Relaxed structures from a DFT study of C2H4 adsorbed on Al/Sc-terminated Al3Sc(111) precovered with 13.8 N per nm²

They can include metastable forms and reference structures, such as a clean host or a free molecule. Learned potentials proposed many of the starting structures, and made any amorphous part.

A slab (Al48C2H4N16Sc16), relaxed in rev-vdW-DF2 with the first 32 atoms held:
86
Lattice="11.5808 0 0 -5.7904 10.0292 0 0 0 25" pbc="T T F"
Sc 0 0 6
Al 2.895 0 6
Sc 5.79 0 6
Al 8.686 0 6
Al -1.448 2.507 6
Al 1.448 2.507 6
Al 4.343 2.507 6
Al 7.238 2.507 6
Sc -2.895 5.015 6
Al 0 5.015 6
Sc 2.895 5.015 6
Al 5.79 5.015 6
Al -4.343 7.522 6
Al -1.448 7.522 6
Al 1.448 7.522 6
Al 4.343 7.522 6
Al 1.448 0.836 8.364
Al 4.343 0.836 8.364
Al 7.238 0.836 8.364
Al 10.133 0.836 8.364
Sc 0 3.343 8.364
Al 2.895 3.343 8.364
Sc 5.79 3.343 8.364
Al 8.686 3.343 8.364
Al -1.448 5.85 8.364
Al 1.448 5.85 8.364
Al 4.343 5.85 8.364
Al 7.238 5.85 8.364
Sc -2.895 8.358 8.364
Al 0 8.358 8.364
Sc 2.895 8.358 8.364
Al 5.79 8.358 8.364
Al -4.293 9.224 10.625
Al 4.286 9.223 10.629
Al 5.784 1.577 10.673
Al -1.409 4.312 10.718
Al 1.387 4.325 10.722
Al -2.884 6.68 10.681
Al 2.882 6.683 10.69
Sc 5.789 6.826 10.673
Sc 2.918 1.698 10.794
Sc 8.652 1.697 10.794
Al -1.405 9.158 10.799
Al 1.404 9.157 10.792
Al -0.01 1.74 10.97
Al 4.323 4.333 10.989
Al 7.254 4.339 11.001
Sc 0 7.001 12.031
N -1.425 8.59 12.813
N 1.421 8.586 12.811
N -0.006 1.509 12.876
N 3.025 1.477 12.937
N 8.543 1.472 12.942
N 4.322 4.191 12.979
N 7.251 4.192 12.99
Al -2.953 9.662 12.98
Al 2.948 9.658 12.98
Al 5.786 5.248 13.168
Sc 5.786 9.436 13.157
Al 4.417 2.465 13.465
Al 7.163 2.469 13.487
Sc -2.557 5.03 13.517
Sc 2.548 5.019 13.519
Al 1.494 2.077 13.72
Al 10.076 2.084 13.713
N 5.792 6.95 13.796
Sc 0.001 9.782 13.892
N -0.001 6.311 14.105
N 5.785 1.72 14.319
N -4.122 9.343 14.325
N 4.114 9.333 14.324
Al -1.464 7.515 14.512
Al 1.467 7.511 14.508
N -1.561 3.631 14.589
N 1.548 3.626 14.595
Al -4.253 7.561 14.555
Al 4.252 7.554 14.552
Al -0.005 4.507 14.696
N -2.892 6.501 14.837
N 2.893 6.492 14.832
C -0.776 8.834 15.908
C 0.78 8.821 15.91
H -1.215 9.841 16.042
H 1.238 9.813 16.075
H 1.171 8.21 16.741
H -1.186 8.258 16.754

A slab (Al48C2H4N16Sc16), relaxed in rev-vdW-DF2 with the first 32 atoms held:
86
Lattice="11.5808 0 0 -5.7904 10.0292 0 0 0 25" pbc="T T F"
Sc 0 0 6
Al 2.895 0 6
Sc 5.79 0 6
Al 8.686 0 6
Al -1.448 2.507 6
Al 1.448 2.507 6
Al 4.343 2.507 6
Al 7.238 2.507 6
Sc -2.895 5.015 6
Al 0 5.015 6
Sc 2.895 5.015 6
Al 5.79 5.015 6
Al -4.343 7.522 6
Al -1.448 7.522 6
Al 1.448 7.522 6
Al 4.343 7.522 6
Al 1.448 0.836 8.364
Al 4.343 0.836 8.364
Al 7.238 0.836 8.364
Al 10.133 0.836 8.364
Sc 0 3.343 8.364
Al 2.895 3.343 8.364
Sc 5.79 3.343 8.364
Al 8.686 3.343 8.364
Al -1.448 5.85 8.364
Al 1.448 5.85 8.364
Al 4.343 5.85 8.364
Al 7.238 5.85 8.364
Sc -2.895 8.358 8.364
Al 0 8.358 8.364
Sc 2.895 8.358 8.364
Al 5.79 8.358 8.364
Al 0.039 1.603 10.615
Al 7.309 4.127 10.634
Al 4.326 4.227 10.589
Al -2.878 6.681 10.616
Al 1.462 9.234 10.589
Sc 8.725 1.66 10.684
Al 1.386 4.333 10.678
Al -1.567 9.333 10.678
Al 4.492 9.141 10.802
Al 5.741 1.724 10.873
Sc 2.838 1.828 10.93
Al -1.402 4.213 10.896
Sc -0.061 6.856 10.897
Al 2.902 6.658 10.983
Sc 5.91 6.558 11.104
Al -4.353 9.198 11.169
N 4.505 8.971 12.708
N 8.807 1.565 12.812
N 5.76 1.708 12.815
N -1.361 4.144 12.834
N 3 6.535 12.944
Al 2.91 9.804 13.005
Al 7.321 2.582 13.082
N -4.314 9.064 13.115
Sc 0.113 9.705 13.113
Al 2.961 0.043 13.249
N 2.756 1.902 13.29
Sc 3.041 4.497 13.287
Al 0.11 5.102 13.253
Sc 8.516 5.267 13.253
N -0.073 6.964 13.252
N 6.067 6.349 13.405
Al 10.088 2.524 13.626
Al 4.477 7.339 13.662
Al 1.629 7.415 13.715
Al 4.458 2.185 13.993
Al 1.277 2.569 14.201
N 1.749 9.121 14.188
N 7.539 3.854 14.306
N 1.327 4.354 14.315
Al 5.966 4.714 14.318
Al -4.3 7.575 14.277
Al -1.428 7.729 14.294
N -1.482 9.556 14.344
Sc 5.668 9.731 14.252
N -0.219 1.672 14.544
N 4.45 3.859 14.628
N -2.785 6.691 14.634
C 4.633 8.003 15.601
C 6.161 8.142 15.922
H 4.047 8.911 15.863
H 4.156 7.235 16.232
H 6.52 7.251 16.466
H -5.179 8.969 16.618

A slab (Al48C2H4N16Sc16), relaxed in rev-vdW-DF2 with the first 32 atoms held:
86
Lattice="11.5808 0 0 -5.7904 10.0292 0 0 0 25" pbc="T T F"
Sc 0 0 6
Al 2.895 0 6
Sc 5.79 0 6
Al 8.686 0 6
Al -1.448 2.507 6
Al 1.448 2.507 6
Al 4.343 2.507 6
Al 7.238 2.507 6
Sc -2.895 5.015 6
Al 0 5.015 6
Sc 2.895 5.015 6
Al 5.79 5.015 6
Al -4.343 7.522 6
Al -1.448 7.522 6
Al 1.448 7.522 6
Al 4.343 7.522 6
Al 1.448 0.836 8.364
Al 4.343 0.836 8.364
Al 7.238 0.836 8.364
Al 10.133 0.836 8.364
Sc 0 3.343 8.364
Al 2.895 3.343 8.364
Sc 5.79 3.343 8.364
Al 8.686 3.343 8.364
Al -1.448 5.85 8.364
Al 1.448 5.85 8.364
Al 4.343 5.85 8.364
Al 7.238 5.85 8.364
Sc -2.895 8.358 8.364
Al 0 8.358 8.364
Sc 2.895 8.358 8.364
Al 5.79 8.358 8.364
Al 0.022 1.686 10.572
Al 4.304 4.223 10.591
Al -2.852 6.656 10.601
Al 4.417 9.067 10.629
Al 1.445 9.247 10.573
Al -1.463 9.283 10.637
Sc 2.892 1.744 10.728
Al 7.355 4.043 10.695
Al -4.341 9.134 10.801
Sc 8.812 1.54 10.923
Al 1.37 4.293 10.856
Sc 5.899 6.543 10.91
Al 2.877 6.777 10.856
Al 5.833 1.702 10.981
Al -1.487 4.231 11.056
Sc -0.035 6.878 11.23
N -4.386 9.078 12.728
N 2.839 1.79 12.834
N 1.269 4.424 12.808
N 2.707 6.948 12.789
N 5.872 1.651 12.89
N -1.542 4.395 12.993
Al 4.362 7.632 13.039
Al -2.824 9.978 12.952
Sc 11.382 0.313 13.057
Sc 3.188 4.955 13.207
N 8.952 1.433 13.317
Al 7.402 2.501 13.329
N 5.749 6.34 13.328
Sc 0.238 9.629 13.273
Al 1.373 2.693 13.365
Sc 8.29 5.468 13.373
N -0.219 7.185 13.466
Al -1.441 2.759 13.775
Al -0.119 5.271 13.818
Al 4.36 2.003 13.891
Al 6.741 7.841 14.051
N 0.062 1.937 14.271
Al 5.766 4.688 14.307
Al 1.58 7.374 14.264
N 4.785 8.899 14.299
N -1.586 9.804 14.286
N 7.396 3.962 14.364
Al -1.692 7.957 14.416
Al 3.193 9.876 14.361
N 4.26 3.741 14.472
N -3.256 7.12 14.608
N 1.627 9.155 14.646
H 2.464 5.146 15.569
C 0.283 5.217 15.747
C 1.678 5.923 15.658
H 0.328 4.261 16.292
H -0.428 5.858 16.302
H 1.951 6.444 16.597

A slab (Al48N16Sc16), relaxed in rev-vdW-DF2 with the first 32 atoms held:
80
Lattice="11.5808 0 0 -5.7904 10.0292 0 0 0 25" pbc="T T F"
Sc 0 0 6
Al 2.895 0 6
Sc 5.79 0 6
Al 8.686 0 6
Al -1.448 2.507 6
Al 1.448 2.507 6
Al 4.343 2.507 6
Al 7.238 2.507 6
Sc -2.895 5.015 6
Al 0 5.015 6
Sc 2.895 5.015 6
Al 5.79 5.015 6
Al -4.343 7.522 6
Al -1.448 7.522 6
Al 1.448 7.522 6
Al 4.343 7.522 6
Al 1.448 0.836 8.364
Al 4.343 0.836 8.364
Al 7.238 0.836 8.364
Al 10.133 0.836 8.364
Sc 0 3.343 8.364
Al 2.895 3.343 8.364
Sc 5.79 3.343 8.364
Al 8.686 3.343 8.364
Al -1.448 5.85 8.364
Al 1.448 5.85 8.364
Al 4.343 5.85 8.364
Al 7.238 5.85 8.364
Sc -2.895 8.358 8.364
Al 0 8.358 8.364
Sc 2.895 8.358 8.364
Al 5.79 8.358 8.364
Al 5.778 1.593 10.645
Sc 5.788 6.816 10.612
Al -4.306 9.226 10.619
Al 4.305 9.23 10.618
Al -1.471 4.28 10.729
Al 1.455 4.286 10.734
Al -2.931 6.69 10.707
Al 2.928 6.694 10.716
Al -1.413 9.126 10.698
Al 1.407 9.122 10.687
Sc 2.937 1.71 10.835
Sc 8.631 1.708 10.833
Al -0.013 1.796 11.087
Al 4.333 4.386 11.189
Al 7.239 4.396 11.196
Sc -0.001 6.807 11.774
N -1.437 8.525 12.671
N 1.432 8.513 12.668
N -0.005 1.448 12.943
N 3.145 1.449 12.932
N 8.416 1.437 12.927
Al -2.931 9.625 12.888
Al 2.924 9.614 12.879
Sc 5.787 9.366 13.1
N 4.324 4.331 13.183
N 7.244 4.329 13.187
Sc 0.006 10.01 13.258
Al 5.785 5.458 13.366
Al 4.354 2.579 13.676
Al 7.233 2.581 13.695
Sc 2.483 5.046 13.72
Sc -2.497 5.055 13.71
N -0.008 5.995 13.799
Al 1.561 1.674 13.929
Al 10.005 1.667 13.922
N 5.786 7.128 14.212
N 5.79 1.741 14.322
N -4.099 9.596 14.337
N 4.088 9.592 14.331
Al -1.231 7.535 14.366
Al 1.221 7.53 14.369
Al -0.013 4.16 14.526
N -1.646 3.394 14.582
N 1.617 3.398 14.596
Al -4.169 7.796 14.775
Al 4.158 7.793 14.772
N -2.757 6.735 14.867
N 2.747 6.731 14.87
